Relaxed structures from a DFT study of interstitial N inside the layer in free-standing monolayer ZrNCl (β)

They can include metastable forms and reference structures, such as a clean host or a free molecule. Learned potentials proposed many of the starting structures, and made any amorphous part.

A slab (Cl54N55Zr54, charge +2, net moment 1 μB), relaxed in HSE06:
163
Lattice="16.2183 9.3637 0 -16.2183 9.3637 0 0 0 22" pbc="T T F"
Cl -14.324 8.363 7.721
Cl -0.027 14.551 7.839
Cl 0.011 2.088 7.887
Cl 3.634 2.107 7.878
Cl -9.001 5.195 7.901
Cl -5.395 5.185 7.912
Cl -1.804 5.197 7.909
Cl 1.801 5.224 7.9
Cl 5.413 5.217 7.907
Cl -10.783 8.324 7.884
Cl -7.187 8.326 7.909
Cl -3.595 8.334 7.921
Cl -0.013 8.346 7.917
Cl 3.592 8.345 7.91
Cl 7.21 8.327 7.916
Cl 10.826 8.297 7.938
Cl 14.395 8.316 7.862
Cl 9.018 11.429 7.916
Cl 12.623 11.394 7.926
Cl -8.986 11.453 7.91
Cl -5.374 11.473 7.938
Cl -1.808 11.486 7.948
Cl 1.76 11.471 7.916
Cl 5.395 11.451 7.907
Cl -7.186 14.565 7.93
Cl 3.593 14.572 7.887
Cl -3.509 14.622 8.016
Zr 0.189 16.75 9.326
Zr 1.863 1.107 9.653
Zr -3.601 4.15 9.694
Zr 0.001 4.174 9.681
Zr 3.62 4.192 9.684
Zr 7.209 4.166 9.704
Zr -12.552 7.292 9.655
Zr -8.984 7.28 9.685
Zr -5.397 7.274 9.699
Zr -1.805 7.28 9.7
Zr 1.795 7.293 9.694
Zr 5.397 7.296 9.697
Zr 8.976 7.286 9.712
Zr -10.784 10.416 9.677
Zr -7.199 10.4 9.705
Zr -3.604 10.394 9.718
Zr -0.012 10.4 9.713
Zr 3.599 10.407 9.695
Zr 7.206 10.407 9.7
Zr 10.804 10.398 9.715
Zr 14.438 10.388 9.687
Zr -5.417 13.516 9.74
Zr 1.802 13.521 9.665
Zr 5.417 13.52 9.679
Zr 9.018 13.517 9.695
Zr 12.539 7.291 9.754
Zr -1.793 13.502 9.773
N -1.794 3.092 10.133
N 5.411 3.125 10.143
N 1.817 3.155 10.131
N -10.798 6.243 10.126
N -7.199 6.234 10.147
N -0.003 6.247 10.146
N 3.598 6.261 10.147
N -16.101 9.369 10.072
N -12.596 9.362 10.11
N -9 9.361 10.143
N 3.582 12.503 10.132
N 7.208 12.486 10.146
N 1.779 15.661 10.068
N -3.598 6.231 10.152
N 7.19 6.243 10.159
N 10.779 6.241 10.181
N 12.611 9.326 10.179
N -5.4 9.359 10.161
N -1.801 9.369 10.17
N 1.789 9.379 10.155
N 5.398 9.377 10.152
N 9.009 9.364 10.166
N -7.204 12.484 10.17
N -3.581 12.489 10.2
N -0.028 12.511 10.184
N 10.818 12.468 10.156
N -1.66 15.689 10.214
N -1.266 16.756 10.999
N -1.768 1.024 11.821
N 1.82 1.068 11.819
N -3.593 4.149 11.843
N 0.001 4.163 11.833
N 3.613 4.177 11.84
N -9.009 7.275 11.838
N 1.794 7.296 11.847
N -10.813 10.4 11.83
N 3.597 10.424 11.845
N 5.401 13.527 11.83
N 9.017 13.515 11.847
N 1.793 13.562 11.815
N -0.144 16.564 11.783
N 3.589 16.628 11.799
N 7.202 4.16 11.857
N -5.403 7.27 11.853
N -1.803 7.284 11.854
N 5.393 7.297 11.853
N 8.973 7.287 11.869
N -7.211 10.394 11.857
N -3.611 10.392 11.873
N -0.005 10.432 11.867
N 7.206 10.409 11.854
N 10.833 10.383 11.867
N -5.414 13.509 11.89
N -1.838 13.574 11.931
N -3.668 16.547 11.929
Zr 0.03 0.068 12.245
Zr 1.818 15.587 12.225
Zr -1.793 3.125 12.285
Zr 5.402 3.123 12.296
Zr 1.817 3.152 12.287
Zr -10.803 6.238 12.281
Zr -7.205 6.23 12.3
Zr -3.601 6.232 12.304
Zr -0.001 6.246 12.299
Zr 7.174 6.244 12.316
Zr 10.724 6.223 12.347
Zr 3.597 6.257 12.302
Zr -5.417 9.34 12.315
Zr 12.617 9.337 12.313
Zr -12.6 9.369 12.259
Zr -9.011 9.354 12.295
Zr -1.803 9.352 12.321
Zr 1.802 9.37 12.305
Zr 5.401 9.375 12.306
Zr 8.999 9.369 12.319
Zr -3.643 12.436 12.344
Zr -7.233 12.467 12.322
Zr 0.003 12.484 12.335
Zr 3.613 12.493 12.286
Zr 7.212 12.486 12.299
Zr 10.82 12.476 12.306
Zr -1.985 15.495 12.675
Cl 1.706 17.632 13.983
Cl 0.016 2.055 14.061
Cl -5.397 5.184 14.087
Cl -1.793 5.188 14.083
Cl 1.798 5.202 14.083
Cl 5.389 5.204 14.093
Cl 8.972 5.19 14.122
Cl -10.854 8.31 14.061
Cl -7.221 8.306 14.09
Cl -3.603 8.312 14.098
Cl 0 8.336 14.092
Cl 3.591 8.345 14.09
Cl 7.189 8.335 14.1
Cl 10.8 8.317 14.113
Cl 14.434 8.338 14.138
Cl -12.625 11.425 14.07
Cl -9.03 11.427 14.09
Cl -5.421 11.42 14.116
Cl 9.015 11.444 14.091
Cl 12.654 11.411 14.074
Cl -1.802 11.458 14.112
Cl 1.799 11.494 14.084
Cl 5.393 11.467 14.083
Cl 3.571 14.591 14.051
Cl 7.194 14.564 14.079
Cl 0.027 14.581 14.16
Cl -3.685 14.505 14.279

A slab (Cl54N55Zr54, charge +1), relaxed in HSE06:
163
Lattice="16.2183 9.3637 0 -16.2183 9.3637 0 0 0 22" pbc="T T F"
Cl 14.379 8.473 7.807
Cl 0.104 14.471 7.807
Cl -14.335 8.379 7.926
Cl 10.668 8.407 7.867
Cl -1.81 11.291 7.867
Cl -3.64 2.138 7.964
Cl 0.021 2.128 7.97
Cl 3.626 2.113 7.986
Cl -9.009 5.218 7.994
Cl -5.424 5.215 7.992
Cl -1.806 5.203 7.99
Cl 1.809 5.209 7.994
Cl 5.394 5.212 7.99
Cl 8.976 5.205 7.953
Cl -10.782 8.34 7.986
Cl -7.214 8.322 7.99
Cl -3.624 8.284 7.977
Cl 0.011 8.278 7.978
Cl 3.598 8.315 7.992
Cl 7.156 8.34 7.976
Cl -5.429 11.427 7.953
Cl 1.825 11.399 7.964
Cl -9.014 11.452 7.988
Cl 5.396 11.454 7.989
Cl 8.968 11.49 7.977
Cl -3.542 14.61 8.015
Cl 3.647 14.574 7.969
Zr 12.353 7.464 9.598
Zr -1.784 13.222 9.599
Zr -1.798 1.055 9.73
Zr -5.428 13.522 9.727
Zr 1.809 13.535 9.73
Zr 0.203 16.773 9.658
Zr 1.85 1.103 9.778
Zr -7.235 4.188 9.792
Zr -3.614 4.165 9.779
Zr 0 4.162 9.784
Zr 3.616 4.179 9.794
Zr 7.199 4.171 9.776
Zr -12.544 7.307 9.777
Zr -8.997 7.298 9.794
Zr -5.415 7.266 9.789
Zr -1.806 7.254 9.784
Zr 1.803 7.26 9.793
Zr 5.38 7.297 9.789
Zr 8.922 7.31 9.755
Zr -3.633 10.328 9.756
Zr 0.026 10.316 9.757
Zr -10.795 10.423 9.79
Zr -7.213 10.405 9.776
Zr 3.594 10.408 9.778
Zr 7.173 10.429 9.783
Zr 10.742 10.484 9.757
Zr 5.399 13.539 9.783
N -1.255 15.224 9.936
N -1.868 16.284 9.936
N 0.055 0.082 10.194
N -1.807 3.109 10.216
N 5.414 3.136 10.243
N -5.434 3.16 10.237
N 1.815 3.157 10.244
N -10.783 6.25 10.243
N -3.612 6.233 10.24
N -0.003 6.231 10.243
N 7.175 6.25 10.229
N 10.73 6.275 10.153
N -5.425 9.345 10.23
N -1.807 9.331 10.215
N 1.814 9.334 10.237
N -12.59 9.387 10.232
N -9.001 9.377 10.243
N 5.386 9.376 10.239
N 8.972 9.389 10.215
N 12.531 9.439 10.162
N -3.625 12.41 10.153
N 0.016 12.389 10.161
N -7.201 12.498 10.21
N 3.583 12.5 10.216
N 7.189 12.502 10.243
N 1.892 15.627 10.193
N 3.602 6.247 10.25
N -7.213 6.252 10.25
N -1.81 13.619 11.784
N -3.534 16.606 11.784
N 1.823 1.061 11.935
N -3.606 4.149 11.933
N -0.013 4.148 11.938
N 7.225 4.174 11.929
N -12.594 7.304 11.934
N -5.404 7.283 11.947
N -1.808 7.27 11.939
N 5.399 7.298 11.946
N 9 7.298 11.909
N -10.796 10.423 11.946
N -7.197 10.426 11.93
N -3.603 10.4 11.91
N -0.006 10.389 11.916
N 3.584 10.423 11.932
N 7.186 10.42 11.938
N 10.788 10.42 11.916
N 14.395 10.367 11.88
N 1.751 13.539 11.879
N 5.379 13.535 11.937
N -5.375 13.552 11.86
N 0 16.656 11.889
N -7.228 4.173 11.951
N 3.615 4.171 11.952
N -9.005 7.301 11.952
N 1.794 7.274 11.951
Zr 0.012 0.013 12.339
Zr 10.819 6.257 12.3
Zr 12.599 9.366 12.313
Zr -3.595 12.497 12.3
Zr -0.014 12.484 12.313
Zr 1.811 15.624 12.339
Zr -5.423 3.131 12.391
Zr -1.812 3.104 12.367
Zr 1.808 3.133 12.397
Zr 5.418 3.135 12.397
Zr -3.607 6.234 12.392
Zr -0.007 6.231 12.395
Zr 3.603 6.248 12.405
Zr -10.808 6.256 12.396
Zr -7.212 6.252 12.405
Zr 7.204 6.256 12.385
Zr -12.598 9.382 12.389
Zr -9 9.381 12.396
Zr -5.405 9.367 12.385
Zr -1.807 9.351 12.368
Zr 1.795 9.358 12.391
Zr 5.389 9.379 12.392
Zr 8.989 9.38 12.367
Zr -7.195 12.501 12.362
Zr 3.576 12.499 12.366
Zr 7.186 12.498 12.395
Zr -1.768 15.635 12.474
Cl 10.872 8.288 14.103
Cl 12.617 11.403 14.148
Cl -5.37 11.5 14.137
Cl -1.81 11.527 14.104
Cl 1.759 11.482 14.147
Cl -7.15 14.583 14.136
Cl -3.573 14.591 14.132
Cl -0.029 2.047 14.156
Cl 3.61 2.089 14.19
Cl -5.405 5.197 14.189
Cl -1.812 5.184 14.179
Cl 1.792 5.196 14.193
Cl 5.427 5.214 14.189
Cl -10.81 8.338 14.19
Cl -7.195 8.349 14.189
Cl -3.599 8.345 14.177
Cl -0.016 8.337 14.18
Cl 3.593 8.342 14.189
Cl 7.222 8.331 14.176
Cl 9.005 11.438 14.18
Cl -8.981 11.47 14.179
Cl 5.377 11.459 14.179
Cl -0.035 14.568 14.164
Cl 3.552 14.57 14.155
Cl 7.189 14.574 14.193
Cl -1.824 17.667 14.164
Cl 1.783 17.684 14.151

A slab (Cl54N55Zr54, charge +1), relaxed in HSE06:
163
Lattice="16.2183 9.3637 0 -16.2183 9.3637 0 0 0 22" pbc="T T F"
Cl -14.35 8.352 7.785
Cl 0.014 2.107 7.878
Cl 3.641 2.11 7.871
Cl -8.992 5.193 7.895
Cl -5.395 5.188 7.906
Cl -1.804 5.202 7.903
Cl 1.804 5.229 7.893
Cl 5.411 5.215 7.9
Cl -10.779 8.322 7.878
Cl -7.187 8.322 7.904
Cl -3.596 8.332 7.915
Cl -0.011 8.342 7.911
Cl 3.596 8.341 7.904
Cl 7.208 8.324 7.91
Cl 10.819 8.297 7.933
Cl -8.988 11.448 7.903
Cl 5.406 11.441 7.901
Cl 9.017 11.431 7.909
Cl 12.621 11.404 7.919
Cl -5.381 11.464 7.93
Cl -1.808 11.483 7.95
Cl 1.771 11.458 7.908
Cl -7.201 14.557 7.919
Cl -0.011 14.563 7.871
Cl 3.624 14.552 7.872
Cl -1.81 17.676 7.895
Cl -3.527 14.613 8.015
Zr 0.125 16.722 9.457
Zr -1.772 1.023 9.698
Zr 1.869 1.104 9.655
Zr -3.599 4.149 9.696
Zr 0.003 4.172 9.683
Zr 3.62 4.19 9.686
Zr 7.209 4.162 9.705
Zr -12.562 7.285 9.653
Zr -8.987 7.277 9.687
Zr -5.397 7.274 9.701
Zr -1.804 7.281 9.703
Zr 1.796 7.292 9.696
Zr 5.398 7.293 9.699
Zr 8.976 7.281 9.714
Zr -10.785 10.411 9.681
Zr -7.198 10.397 9.706
Zr -3.602 10.398 9.722
Zr -0.01 10.403 9.716
Zr 3.602 10.405 9.697
Zr 7.208 10.404 9.703
Zr 10.805 10.399 9.715
Zr -5.417 13.512 9.74
Zr 1.807 13.518 9.667
Zr 5.417 13.518 9.679
Zr 9.019 13.517 9.697
Zr 12.534 7.29 9.764
Zr -1.794 13.515 9.798
N -1.794 3.102 10.133
N 5.411 3.123 10.142
N 1.82 3.163 10.131
N -10.794 6.239 10.125
N -7.198 6.233 10.146
N -0.002 6.248 10.144
N 3.6 6.26 10.146
N -16.095 9.43 10.084
N -12.586 9.361 10.112
N -8.998 9.357 10.142
N 3.596 12.492 10.132
N 7.211 12.484 10.144
N 1.823 15.62 10.069
N -3.599 6.232 10.151
N 7.187 6.238 10.157
N 10.762 6.228 10.172
N 12.601 9.338 10.172
N -5.4 9.356 10.16
N -1.801 9.365 10.168
N 1.794 9.374 10.152
N 5.402 9.372 10.151
N 9.007 9.362 10.163
N -7.21 12.477 10.166
N -3.59 12.484 10.197
N -0.019 12.498 10.182
N 10.818 12.472 10.155
N -1.708 15.669 10.246
N -1.318 16.848 10.997
N -1.773 1.038 11.829
N 1.841 1.077 11.829
N -3.595 4.151 11.846
N 0.003 4.163 11.837
N 3.619 4.178 11.843
N -9.007 7.274 11.84
N 1.796 7.291 11.849
N -10.804 10.401 11.834
N 3.599 10.417 11.848
N 1.8 13.549 11.818
N 5.404 13.526 11.832
N 9.016 13.515 11.849
N -0.104 16.596 11.754
N 3.598 16.634 11.803
N 7.204 4.158 11.858
N -5.403 7.269 11.854
N -1.802 7.279 11.856
N 5.393 7.295 11.855
N 8.965 7.288 11.87
N -7.209 10.39 11.859
N -3.61 10.387 11.875
N -0.002 10.414 11.868
N 7.205 10.409 11.856
N 10.824 10.387 11.868
N -5.418 13.499 11.888
N -1.824 13.514 11.931
N -3.723 16.574 11.918
Zr 0.034 0.074 12.237
Zr 1.807 15.594 12.201
Zr -1.794 3.125 12.285
Zr 5.406 3.121 12.296
Zr 1.821 3.15 12.287
Zr -7.205 6.23 12.299
Zr -3.601 6.231 12.303
Zr 0 6.243 12.298
Zr 7.176 6.242 12.315
Zr 10.724 6.217 12.346
Zr 3.599 6.255 12.301
Zr -5.413 9.341 12.313
Zr 12.615 9.329 12.303
Zr -12.597 9.366 12.261
Zr -9.009 9.352 12.294
Zr -1.802 9.351 12.321
Zr 1.803 9.366 12.303
Zr 5.401 9.374 12.305
Zr 9 9.366 12.317
Zr -3.632 12.441 12.347
Zr -7.228 12.465 12.32
Zr 0.004 12.478 12.333
Zr 3.61 12.493 12.284
Zr 7.211 12.486 12.298
Zr 10.82 12.474 12.305
Zr 5.41 15.601 12.279
Zr -1.93 15.537 12.541
Cl 1.721 17.643 13.984
Cl 0.02 2.063 14.068
Cl -5.399 5.185 14.094
Cl -1.794 5.189 14.091
Cl 1.802 5.203 14.091
Cl 5.392 5.204 14.1
Cl 8.966 5.185 14.13
Cl -10.842 8.31 14.07
Cl -7.218 8.304 14.097
Cl -3.605 8.303 14.105
Cl 0.003 8.322 14.1
Cl 3.593 8.339 14.097
Cl 7.184 8.335 14.107
Cl 10.782 8.325 14.123
Cl -12.61 11.434 14.081
Cl -9.024 11.427 14.097
Cl -5.422 11.415 14.122
Cl -1.801 11.42 14.128
Cl 9.011 11.447 14.097
Cl 12.645 11.418 14.081
Cl 1.805 11.478 14.092
Cl 5.395 11.464 14.089
Cl 0.007 14.576 14.128
Cl 3.574 14.59 14.05
Cl 7.197 14.563 14.085
Cl -1.79 17.687 14.106
Cl -3.661 14.523 14.215

A slab (Cl54N55Zr54, net moment 1 μB), relaxed in HSE06:
163
Lattice="16.2183 9.3637 0 -16.2183 9.3637 0 0 0 22" pbc="T T F"
Cl -3.607 2.11 7.833
Cl 3.586 2.071 7.843
Cl -9.011 5.212 7.812
Cl -5.412 5.23 7.81
Cl -1.799 5.217 7.817
Cl 1.805 5.179 7.828
Cl 5.419 5.192 7.83
Cl 9.043 5.221 7.845
Cl -10.831 8.338 7.828
Cl -7.219 8.348 7.816
Cl -3.609 8.34 7.813
Cl 0.008 8.318 7.812
Cl 3.62 8.302 7.816
Cl 7.228 8.312 7.826
Cl 10.833 8.313 7.826
Cl -1.803 11.439 7.815
Cl 1.823 11.425 7.81
Cl 5.418 11.432 7.813
Cl 9.005 11.446 7.815
Cl -9.012 11.461 7.83
Cl -5.406 11.467 7.826
Cl 0.023 14.549 7.833
Cl -3.602 14.589 7.826
Cl 3.619 14.561 7.818
Cl -0.023 2.051 7.863
Cl 14.402 8.315 7.851
Cl 1.765 17.682 7.863
Zr 3.597 4.142 9.635
Zr -7.218 4.185 9.611
Zr -3.61 4.192 9.622
Zr 0 4.166 9.631
Zr 7.212 4.164 9.632
Zr -12.611 7.281 9.631
Zr -9.015 7.299 9.617
Zr -5.412 7.301 9.613
Zr -1.799 7.29 9.616
Zr 1.814 7.27 9.617
Zr 5.417 7.27 9.622
Zr 9.035 7.288 9.64
Zr 12.665 7.312 9.583
Zr -10.833 10.407 9.636
Zr -7.214 10.419 9.622
Zr -3.607 10.406 9.619
Zr 0.016 10.384 9.611
Zr 3.617 10.39 9.613
Zr 7.208 10.401 9.619
Zr 10.787 10.441 9.629
Zr -5.389 13.544 9.64
Zr -1.783 13.485 9.629
Zr 1.825 13.505 9.622
Zr 5.414 13.525 9.616
Zr 1.758 1.015 9.667
Zr -1.84 1.065 9.68
Zr 0.003 16.601 9.681
N 1.792 3.096 10.092
N 5.407 3.122 10.081
N -5.418 3.169 10.065
N -1.809 3.165 10.078
N -10.803 6.243 10.067
N 0.005 6.25 10.067
N 3.613 6.225 10.071
N 7.227 6.244 10.077
N -7.214 6.265 10.061
N -3.608 6.271 10.063
N 10.873 6.277 10.105
N 1.819 9.347 10.06
N 5.417 9.349 10.065
N 16.151 9.325 10.127
N -12.641 9.367 10.092
N -9.021 9.38 10.071
N -5.413 9.38 10.065
N -1.802 9.367 10.062
N 9.003 9.354 10.081
N 12.544 9.427 10.076
N -7.198 12.5 10.077
N -3.616 12.484 10.081
N 0.035 12.451 10.065
N 3.627 12.467 10.063
N 7.211 12.483 10.062
N -1.783 15.514 10.077
N 1.837 15.578 10.079
N 13.72 7.921 11.629
N 1.75 1.01 11.81
N -1.816 1.158 11.826
N 3.596 4.147 11.785
N -7.233 4.195 11.767
N -3.621 4.201 11.78
N 0.015 4.185 11.783
N 7.208 4.162 11.784
N -12.586 7.284 11.783
N -9.012 7.3 11.771
N -5.414 7.301 11.767
N -1.797 7.287 11.769
N 1.817 7.273 11.77
N 5.41 7.273 11.774
N 9.021 7.274 11.794
N -10.829 10.404 11.785
N -7.215 10.413 11.774
N -3.603 10.4 11.773
N 0.016 10.366 11.767
N 3.616 10.388 11.767
N 7.205 10.407 11.773
N 10.756 10.481 11.786
N -1.763 13.438 11.786
N -5.408 13.54 11.794
N 1.827 13.491 11.78
N 5.412 13.527 11.769
N 0.095 16.576 11.826
N 12.593 7.271 11.86
Zr 1.787 3.107 12.24
Zr 5.4 3.118 12.231
Zr -5.437 3.18 12.22
Zr -1.8 3.194 12.241
Zr -10.796 6.244 12.223
Zr 3.608 6.228 12.223
Zr 7.207 6.24 12.226
Zr -7.216 6.267 12.217
Zr -3.611 6.269 12.218
Zr 0.01 6.255 12.222
Zr 1.82 9.345 12.217
Zr -12.635 9.358 12.24
Zr -9.02 9.374 12.223
Zr -5.411 9.372 12.218
Zr -1.798 9.357 12.217
Zr 5.411 9.355 12.219
Zr 9.002 9.383 12.226
Zr 0.035 12.429 12.219
Zr -7.211 12.485 12.226
Zr -3.591 12.467 12.226
Zr 3.624 12.466 12.218
Zr 7.205 12.492 12.217
Zr 1.866 15.571 12.241
Zr 10.787 6.228 12.259
Zr 16.159 9.33 12.262
Zr 12.592 9.534 12.327
Zr -1.666 15.502 12.327
Cl -0.002 2.112 14.048
Cl 3.596 2.076 14.032
Cl -9.013 5.217 14.022
Cl -5.426 5.238 14.026
Cl -1.804 5.241 14.037
Cl 1.809 5.208 14.03
Cl 5.409 5.199 14.029
Cl 9.022 5.209 14.037
Cl -10.804 8.327 14.03
Cl -7.212 8.339 14.021
Cl -3.608 8.329 14.021
Cl 0.012 8.313 14.022
Cl 3.616 8.313 14.021
Cl 7.211 8.324 14.024
Cl -9.011 11.449 14.029
Cl -5.403 11.447 14.024
Cl -1.789 11.399 14.032
Cl 1.823 11.409 14.026
Cl 5.409 11.438 14.021
Cl 8.978 11.478 14.032
Cl 3.637 14.544 14.037
Cl 1.828 17.669 14.048
Cl -3.644 2.156 14.067
Cl 10.812 8.368 14.06
Cl -3.565 14.543 14.06
Cl 0.045 14.494 14.067
Cl 14.467 8.353 14.19

A slab (Cl54N55Zr54, net moment 1 μB), relaxed in HSE06:
163
Lattice="16.2183 9.3637 0 -16.2183 9.3637 0 0 0 22" pbc="T T F"
Cl -14.35 8.353 7.781
Cl 0.013 2.112 7.867
Cl 3.641 2.113 7.863
Cl -8.991 5.193 7.887
Cl -5.395 5.188 7.898
Cl -1.806 5.204 7.896
Cl 1.804 5.231 7.883
Cl 5.411 5.217 7.892
Cl -10.778 8.323 7.87
Cl -7.187 8.322 7.898
Cl -3.597 8.333 7.906
Cl -0.012 8.343 7.903
Cl 3.597 8.341 7.898
Cl 7.207 8.324 7.902
Cl 10.815 8.296 7.927
Cl -8.988 11.449 7.894
Cl 5.407 11.441 7.893
Cl 9.017 11.431 7.904
Cl 12.62 11.404 7.911
Cl -5.382 11.465 7.923
Cl -1.81 11.483 7.945
Cl 1.772 11.458 7.9
Cl -7.203 14.557 7.914
Cl -0.016 14.572 7.872
Cl 3.627 14.551 7.866
Cl -1.806 17.671 7.894
Cl -3.532 14.614 8.005
Zr 0.129 16.725 9.471
Zr 1.869 1.105 9.655
Zr -3.6 4.149 9.699
Zr -7.201 4.156 9.701
Zr 0.004 4.172 9.684
Zr 3.62 4.193 9.688
Zr 7.207 4.161 9.708
Zr -12.564 7.288 9.657
Zr -8.99 7.276 9.691
Zr -5.396 7.275 9.704
Zr -1.805 7.285 9.705
Zr 1.794 7.292 9.698
Zr 5.399 7.294 9.703
Zr 8.973 7.284 9.718
Zr -10.782 10.412 9.684
Zr -7.199 10.4 9.71
Zr -3.603 10.399 9.725
Zr -0.008 10.403 9.72
Zr 3.601 10.408 9.701
Zr 7.207 10.404 9.707
Zr 10.807 10.399 9.72
Zr 14.443 10.387 9.701
Zr -5.415 13.512 9.746
Zr 1.803 13.515 9.674
Zr 5.418 13.519 9.684
Zr 12.528 7.283 9.771
Zr -1.795 13.524 9.807
N 0.118 0.072 10.074
N -1.793 3.109 10.128
N 5.406 3.124 10.138
N 1.824 3.163 10.125
N -10.799 6.236 10.121
N -7.197 6.239 10.143
N -3.596 6.231 10.147
N -0.008 6.247 10.14
N 3.6 6.265 10.142
N -12.582 9.37 10.107
N -8.994 9.354 10.138
N 1.799 9.37 10.148
N 5.399 9.371 10.149
N 3.599 12.496 10.129
N 7.216 12.481 10.142
N 1.833 15.613 10.063
N 7.188 6.235 10.155
N 10.751 6.225 10.172
N 12.602 9.333 10.168
N -5.405 9.355 10.156
N -1.802 9.37 10.164
N 9.008 9.367 10.162
N -7.211 12.481 10.164
N -3.587 12.483 10.194
N -0.026 12.491 10.178
N 10.813 12.472 10.151
N -1.723 15.679 10.256
N -1.324 16.861 11
N -0.1 16.614 11.744
N -1.77 1.036 11.831
N 1.848 1.085 11.827
N -3.593 4.155 11.847
N -0.002 4.165 11.837
N 3.62 4.176 11.844
N -9.003 7.278 11.843
N -10.808 10.405 11.836
N 5.401 13.529 11.836
N 1.809 13.551 11.822
N 3.598 16.63 11.806
N 7.205 4.163 11.861
N 12.493 7.217 11.925
N -5.408 7.272 11.856
N -1.802 7.274 11.857
N 1.799 7.293 11.85
N 5.388 7.297 11.858
N 8.963 7.285 11.874
N -7.208 10.385 11.862
N -3.605 10.389 11.878
N -0.008 10.414 11.871
N 3.6 10.41 11.851
N 7.208 10.413 11.86
N 10.818 10.39 11.871
N -5.428 13.501 11.892
N -1.824 13.502 11.937
N 9.017 13.513 11.852
Zr 0.042 0.074 12.228
Zr 1.801 15.6 12.193
Zr -1.795 3.123 12.279
Zr 5.407 3.121 12.291
Zr 1.82 3.153 12.28
Zr -10.808 6.239 12.274
Zr -7.206 6.229 12.294
Zr -3.603 6.233 12.298
Zr 0 6.243 12.292
Zr 7.173 6.244 12.311
Zr 10.723 6.217 12.344
Zr 3.597 6.254 12.296
Zr -5.411 9.343 12.308
Zr -1.802 9.35 12.316
Zr 12.616 9.332 12.298
Zr -12.598 9.365 12.253
Zr -9.011 9.353 12.289
Zr 1.8 9.368 12.298
Zr 5.402 9.375 12.301
Zr 9 9.366 12.314
Zr -3.634 12.444 12.342
Zr -7.23 12.462 12.315
Zr 0.008 12.479 12.326
Zr 3.609 12.491 12.28
Zr 7.208 12.489 12.294
Zr 10.821 12.475 12.3
Zr -1.934 15.534 12.53
Cl 1.724 17.65 13.994
Cl 0.022 2.065 14.072
Cl -5.399 5.186 14.101
Cl -1.794 5.189 14.095
Cl 1.801 5.203 14.097
Cl 5.39 5.205 14.107
Cl 8.964 5.186 14.136
Cl -10.842 8.312 14.077
Cl -7.218 8.304 14.102
Cl -3.606 8.302 14.112
Cl 0.002 8.32 14.106
Cl 3.591 8.338 14.102
Cl 7.181 8.335 14.116
Cl 10.779 8.327 14.132
Cl -12.61 11.436 14.085
Cl -9.025 11.427 14.105
Cl -5.423 11.415 14.13
Cl -1.801 11.418 14.134
Cl 9.01 11.449 14.103
Cl 12.646 11.42 14.088
Cl 1.805 11.477 14.1
Cl 5.395 11.464 14.097
Cl 0.003 14.582 14.129
Cl 3.574 14.592 14.055
Cl 7.197 14.565 14.093
Cl -1.786 17.683 14.105
Cl -3.662 14.522 14.219
